Relaxed structures from a DFT study of the reaction Cl* + H* → HCl(g) (recombinative desorption) at two top atoms that surface each other across a trough (Si-Cl and Si-H) on otherwise H-covered Si(110)

They can include metastable forms and reference structures, such as a clean host or a free molecule. Learned potentials proposed many of the starting structures, and made any amorphous part.

A slab (ClH23Si60), relaxed in r2SCAN+rVV10 with the first 24 atoms held:
84
Lattice="11.5311 0 0 0 10.8716 0 0 0 22.5" pbc="T T F"
H 0 0.499 6
H 3.844 0.499 6
H 7.687 0.499 6
H 1.922 3.578 6
H 5.766 3.578 6
H 9.609 3.578 6
H 0 5.934 6
H 3.844 5.934 6
H 7.687 5.934 6
H 1.922 9.014 6
H 5.766 9.014 6
H 9.609 9.014 6
Si 0 1.359 7.217
Si 3.844 1.359 7.217
Si 7.687 1.359 7.217
Si 1.922 2.718 7.217
Si 5.766 2.718 7.217
Si 9.609 2.718 7.217
Si 0 6.795 7.217
Si 3.844 6.795 7.217
Si 7.687 6.795 7.217
Si 1.922 8.154 7.217
Si 5.766 8.154 7.217
Si 9.609 8.154 7.217
Si 0 0 9.13
Si 3.844 -0.001 9.129
Si 7.686 -0.001 9.129
Si 1.923 4.079 9.129
Si 5.765 4.079 9.131
Si 9.607 4.079 9.129
Si 0 5.433 9.128
Si 3.844 5.436 9.131
Si 7.687 5.436 9.131
Si 1.922 9.513 9.129
Si 5.765 9.512 9.131
Si 9.609 9.513 9.129
Si -0.001 1.368 11.043
Si 3.844 1.362 11.045
Si 7.686 1.362 11.045
Si 1.923 2.722 11.049
Si 9.607 2.722 11.049
Si -0.001 6.79 11.046
Si 1.92 8.149 11.044
Si 5.765 8.149 11.049
Si 9.61 8.149 11.044
Si 5.765 2.72 11.053
Si 3.843 6.791 11.054
Si 7.687 6.791 11.054
Si -0.001 0.012 12.959
Si 1.921 4.077 12.973
Si 5.765 4.085 12.978
Si 9.608 4.077 12.973
Si -0.001 5.437 12.972
Si 3.839 5.442 12.985
Si 7.691 5.442 12.985
Si 1.912 9.517 12.953
Si 5.765 9.504 12.969
Si 9.617 9.517 12.954
Si 3.842 10.861 12.952
Si 7.688 10.861 12.952
Si 3.83 1.343 14.867
Si 7.7 1.343 14.868
Si -0.001 1.368 14.879
Si 1.923 2.708 14.883
Si 5.765 2.658 14.85
Si 9.606 2.709 14.883
Si -0.001 6.816 14.875
Si 3.83 6.822 14.89
Si 7.699 6.822 14.889
Si 5.765 8.148 14.89
Si 1.914 8.166 14.868
Si 9.615 8.166 14.868
H 3.852 0.478 16.085
H 7.679 0.478 16.086
H 11.53 0.486 16.086
H 1.934 3.577 16.099
H 9.595 3.577 16.099
H 0 5.948 16.093
H 3.786 5.969 16.111
H 7.743 5.967 16.11
H 1.906 9.046 16.077
H 5.765 9.035 16.093
H 9.622 9.046 16.077
Cl 5.764 3.782 16.615

A slab (H22Si60), relaxed in r2SCAN+rVV10 with the first 24 atoms held:
82
Lattice="11.5311 0 0 0 10.8716 0 0 0 22.5" pbc="T T F"
H 0 0.499 6
H 3.844 0.499 6
H 7.687 0.499 6
H 1.922 3.578 6
H 5.766 3.578 6
H 9.609 3.578 6
H 0 5.934 6
H 3.844 5.934 6
H 7.687 5.934 6
H 1.922 9.014 6
H 5.766 9.014 6
H 9.609 9.014 6
Si 0 1.359 7.217
Si 3.844 1.359 7.217
Si 7.687 1.359 7.217
Si 1.922 2.718 7.217
Si 5.766 2.718 7.217
Si 9.609 2.718 7.217
Si 0 6.795 7.217
Si 3.844 6.795 7.217
Si 7.687 6.795 7.217
Si 1.922 8.154 7.217
Si 5.766 8.154 7.217
Si 9.609 8.154 7.217
Si -0.001 -0.001 9.129
Si 1.921 4.075 9.131
Si 5.766 4.083 9.119
Si 9.61 4.076 9.133
Si -0.001 5.437 9.133
Si 3.843 5.432 9.12
Si 7.689 5.437 9.131
Si 1.92 9.515 9.132
Si 5.766 9.513 9.135
Si 9.61 9.514 9.129
Si 3.844 10.87 9.134
Si 7.689 10.869 9.132
Si 1.92 2.712 11.048
Si 5.772 2.711 11.027
Si 3.836 6.799 11.03
Si 7.689 6.802 11.047
Si 0.004 1.348 11.053
Si 3.846 1.357 11.058
Si 7.691 1.357 11.053
Si 9.615 2.713 11.052
Si 11.527 6.798 11.053
Si 1.92 8.156 11.053
Si 5.761 8.155 11.059
Si 9.606 8.163 11.052
Si 5.763 4.108 12.925
Si 3.84 5.427 12.941
Si 7.678 0.011 12.986
Si 1.919 4.071 12.962
Si 9.61 4.075 12.969
Si 0.001 5.438 12.972
Si 7.697 5.446 12.964
Si 1.929 9.49 12.994
Si 5.764 9.507 12.992
Si 9.607 9.518 12.981
Si 0.006 10.861 12.98
Si 3.844 10.866 12.983
Si 5.724 2.739 14.789
Si 3.831 1.399 14.894
Si 7.65 1.418 14.898
Si 11.518 1.365 14.883
Si 1.898 2.722 14.884
Si 9.602 2.719 14.887
Si 3.886 6.715 14.869
Si 0.014 6.796 14.889
Si 7.706 6.796 14.885
Si 1.979 8.08 14.903
Si 5.759 8.099 14.897
Si 9.624 8.144 14.885
H 3.882 0.536 16.112
H 7.614 0.546 16.11
H 11.523 0.496 16.099
H 1.9 3.601 16.092
H 9.624 3.599 16.095
H 7.713 5.904 16.085
H 11.514 5.909 16.092
H 1.987 8.964 16.108
H 5.737 8.972 16.11
H 9.619 9.02 16.097

A slab (H22Si60), relaxed in r2SCAN+rVV10 with the first 24 atoms held:
82
Lattice="11.5311 0 0 0 10.8716 0 0 0 22.5" pbc="T T F"
H 0 0.499 6
H 3.844 0.499 6
H 7.687 0.499 6
H 1.922 3.578 6
H 5.766 3.578 6
H 9.609 3.578 6
H 0 5.934 6
H 3.844 5.934 6
H 7.687 5.934 6
H 1.922 9.014 6
H 5.766 9.014 6
H 9.609 9.014 6
Si 0 1.359 7.217
Si 3.844 1.359 7.217
Si 7.687 1.359 7.217
Si 1.922 2.718 7.217
Si 5.766 2.718 7.217
Si 9.609 2.718 7.217
Si 0 6.795 7.217
Si 3.844 6.795 7.217
Si 7.687 6.795 7.217
Si 1.922 8.154 7.217
Si 5.766 8.154 7.217
Si 9.609 8.154 7.217
Si -0.001 -0.001 9.13
Si 3.844 0 9.135
Si 1.92 4.076 9.131
Si 5.767 4.081 9.12
Si 9.61 4.076 9.133
Si -0.001 5.437 9.133
Si 3.844 5.43 9.119
Si 7.689 5.437 9.131
Si 1.921 9.515 9.131
Si 5.766 9.514 9.133
Si 9.61 9.514 9.129
Si 7.689 10.87 9.132
Si 1.921 2.711 11.047
Si 5.774 2.714 11.03
Si 3.837 6.803 11.026
Si 7.689 6.801 11.048
Si 0.003 1.35 11.052
Si 3.848 1.358 11.059
Si 7.689 1.356 11.053
Si 9.613 2.715 11.053
Si 11.525 6.8 11.052
Si 1.918 8.156 11.053
Si 5.764 8.156 11.057
Si 9.605 8.165 11.054
Si 5.769 4.086 12.942
Si 3.845 5.403 12.923
Si 3.845 0.007 12.992
Si 7.68 0.024 12.995
Si 1.911 4.066 12.964
Si 9.607 4.075 12.972
Si 7.69 5.442 12.962
Si 11.529 5.438 12.968
Si 1.93 9.503 12.984
Si 5.765 9.52 12.981
Si 9.602 9.523 12.98
Si 0.002 10.867 12.981
Si 3.883 6.784 14.778
Si 3.852 1.416 14.896
Si 7.629 1.434 14.902
Si 11.516 1.37 14.885
Si 1.903 2.717 14.885
Si 9.595 2.716 14.889
Si 5.724 2.803 14.874
Si 0.005 6.794 14.887
Si 7.711 6.791 14.884
Si 1.955 8.098 14.898
Si 5.78 8.117 14.893
Si 9.622 8.148 14.883
H 3.872 0.543 16.108
H 11.522 0.494 16.097
H 7.621 0.55 16.107
H 1.896 3.61 16.084
H 9.625 3.604 16.092
H 7.707 5.912 16.093
H 11.517 5.915 16.096
H 1.996 8.969 16.111
H 5.725 8.979 16.111
H 9.616 9.017 16.1

A slab (H22Si60), relaxed in r2SCAN+rVV10 with the first 24 atoms held:
82
Lattice="11.5311 0 0 0 10.8716 0 0 0 22.5" pbc="T T F"
H 0 0.499 6
H 3.844 0.499 6
H 7.687 0.499 6
H 1.922 3.578 6
H 5.766 3.578 6
H 9.609 3.578 6
H 0 5.934 6
H 3.844 5.934 6
H 7.687 5.934 6
H 1.922 9.014 6
H 5.766 9.014 6
H 9.609 9.014 6
Si 0 1.359 7.217
Si 3.844 1.359 7.217
Si 7.687 1.359 7.217
Si 1.922 2.718 7.217
Si 5.766 2.718 7.217
Si 9.609 2.718 7.217
Si 0 6.795 7.217
Si 3.844 6.795 7.217
Si 7.687 6.795 7.217
Si 1.922 8.154 7.217
Si 5.766 8.154 7.217
Si 9.609 8.154 7.217
Si 3.844 0 9.134
Si 7.687 0 9.132
Si 1.923 4.077 9.13
Si 5.765 4.079 9.124
Si 9.609 4.079 9.129
Si 0.001 5.434 9.129
Si 3.844 5.434 9.125
Si 7.687 5.436 9.13
Si 1.922 9.512 9.132
Si 5.765 9.512 9.134
Si 9.609 9.514 9.13
Si 0 10.87 9.13
Si 0 1.359 11.047
Si 1.922 2.716 11.049
Si 5.766 2.719 11.042
Si 9.61 2.72 11.047
Si -0.001 6.793 11.048
Si 3.843 6.793 11.043
Si 7.687 6.797 11.049
Si 9.609 8.153 11.047
Si 3.845 1.358 11.057
Si 7.688 1.363 11.05
Si 1.921 8.15 11.051
Si 5.764 8.154 11.057
Si -0.001 0 12.967
Si 7.691 0.005 12.971
Si 1.919 4.073 12.969
Si 5.767 4.086 12.962
Si 9.61 4.076 12.968
Si 0 5.436 12.969
Si 3.841 5.429 12.965
Si 7.691 5.44 12.968
Si 1.919 9.507 12.972
Si 5.769 9.517 12.978
Si 9.611 9.512 12.967
Si 3.841 10.867 12.978
Si 5.76 2.688 14.822
Si 3.85 6.82 14.83
Si 3.839 1.376 14.891
Si 7.686 1.378 14.888
Si 11.529 1.365 14.879
Si 1.915 2.714 14.883
Si 9.611 2.714 14.882
Si -0.001 6.799 14.883
Si 7.694 6.799 14.883
Si 1.925 8.133 14.89
Si 5.769 8.136 14.891
Si 9.612 8.146 14.878
H 3.856 0.506 16.106
H 7.672 0.503 16.099
H 11.528 0.49 16.091
H 1.912 3.593 16.092
H 9.62 3.59 16.093
H 7.698 5.919 16.092
H 11.52 5.922 16.094
H 1.937 9.009 16.1
H 5.756 9.007 16.105
H 9.612 9.022 16.09
